Relaxed structures: Sr6AlInO2

Biaxial strain was applied to Sr6AlInO2 in the (001) plane. Positive strain is tensile. The atoms and the rest of the lattice relaxed, so that the only stress is the imposed one.

Sr6AlInO2 (Fm-3m), -1.5% biaxial strain in the (001) plane, relaxed in r2SCAN (VASP):
{"group": "I4/mmm", "cell": {"a": 7.229, "c": 10.596}, "sites": [["Al", "2a", 0, 0, 0], ["In", "2b", 0, 0, 0.5], ["O", "4d", 0, 0.5, 0.25], ["Sr", "4c", 0, 0.5, 0], ["Sr", "8f", 0.25, 0.25, 0.25]]}

Sr6AlInO2 (Fm-3m), -1.5% biaxial strain in the (001) plane, relaxed in PBEsol (VASP):
{"group": "I4/mmm", "cell": {"a": 7.153, "c": 10.484}, "sites": [["Al", "2a", 0, 0, 0], ["In", "2b", 0, 0, 0.5], ["O", "4d", 0, 0.5, 0.25], ["Sr", "4c", 0, 0.5, 0], ["Sr", "8f", 0.25, 0.25, 0.25]]}

Sr6AlInO2 (Fm-3m), -0.75% biaxial strain in the (001) plane, relaxed in r2SCAN (VASP):
{"group": "I4/mmm", "cell": {"a": 7.284, "c": 10.487}, "sites": [["Al", "2a", 0, 0, 0], ["In", "2b", 0, 0, 0.5], ["O", "4d", 0, 0.5, 0.25], ["Sr", "4c", 0, 0.5, 0], ["Sr", "8f", 0.25, 0.25, 0.25]]}

Sr6AlInO2 (Fm-3m), -0.75% biaxial strain in the (001) plane, relaxed in PBEsol (VASP):
{"group": "I4/mmm", "cell": {"a": 7.208, "c": 10.377}, "sites": [["Al", "2a", 0, 0, 0], ["In", "2b", 0, 0, 0.5], ["O", "4d", 0, 0.5, 0.25], ["Sr", "4c", 0, 0.5, 0], ["Sr", "8f", 0.25, 0.25, 0.25]]}

Sr6AlInO2 (Fm-3m), +0.75% biaxial strain in the (001) plane, relaxed in r2SCAN (VASP):
{"group": "I4/mmm", "cell": {"a": 7.394, "c": 10.278}, "sites": [["Al", "2a", 0, 0, 0], ["In", "2b", 0, 0, 0.5], ["O", "4d", 0, 0.5, 0.25], ["Sr", "4c", 0, 0.5, 0], ["Sr", "8f", 0.25, 0.25, 0.25]]}

Sr6AlInO2 (Fm-3m), +0.75% biaxial strain in the (001) plane, relaxed in PBEsol (VASP):
{"group": "I4/mmm", "cell": {"a": 7.317, "c": 10.17}, "sites": [["Al", "2a", 0, 0, 0], ["In", "2b", 0, 0, 0.5], ["O", "4d", 0, 0.5, 0.25], ["Sr", "4c", 0, 0.5, 0], ["Sr", "8f", 0.25, 0.25, 0.25]]}

Sr6AlInO2 (Fm-3m), +1.5% biaxial strain in the (001) plane, relaxed in r2SCAN (VASP):
{"group": "I4/mmm", "cell": {"a": 7.449, "c": 10.19}, "sites": [["Al", "2a", 0, 0, 0], ["In", "2b", 0, 0, 0.5], ["O", "4d", 0, 0.5, 0.25], ["Sr", "4c", 0, 0.5, 0], ["Sr", "8f", 0.25, 0.25, 0.25]]}

Sr6AlInO2 (Fm-3m), +1.5% biaxial strain in the (001) plane, relaxed in PBEsol (VASP):
{"group": "I4/mmm", "cell": {"a": 7.371, "c": 10.082}, "sites": [["Al", "2a", 0, 0, 0], ["In", "2b", 0, 0, 0.5], ["O", "4d", 0, 0.5, 0.25], ["Sr", "4c", 0, 0.5, 0], ["Sr", "8f", 0.25, 0.25, 0.25]]}

Sr6AlInO2 (Fm-3m), +1.5% biaxial strain in the (001) plane, other dimensions held, relaxed in r2SCAN (VASP):
{"group": "I4/mmm", "cell": {"a": 7.449, "c": 10.379}, "sites": [["Al", "2a", 0, 0, 0], ["In", "2b", 0, 0, 0.5], ["O", "4d", 0, 0.5, 0.25], ["Sr", "4c", 0, 0.5, 0], ["Sr", "8f", 0.25, 0.25, 0.25]]}

Sr6AlInO2 (Fm-3m), +1.5% biaxial strain in the (001) plane, other dimensions held, relaxed in PBEsol (VASP):
{"group": "I4/mmm", "cell": {"a": 7.371, "c": 10.27}, "sites": [["Al", "2a", 0, 0, 0], ["In", "2b", 0, 0, 0.5], ["O", "4d", 0, 0.5, 0.25], ["Sr", "4c", 0, 0.5, 0], ["Sr", "8f", 0.25, 0.25, 0.25]]}
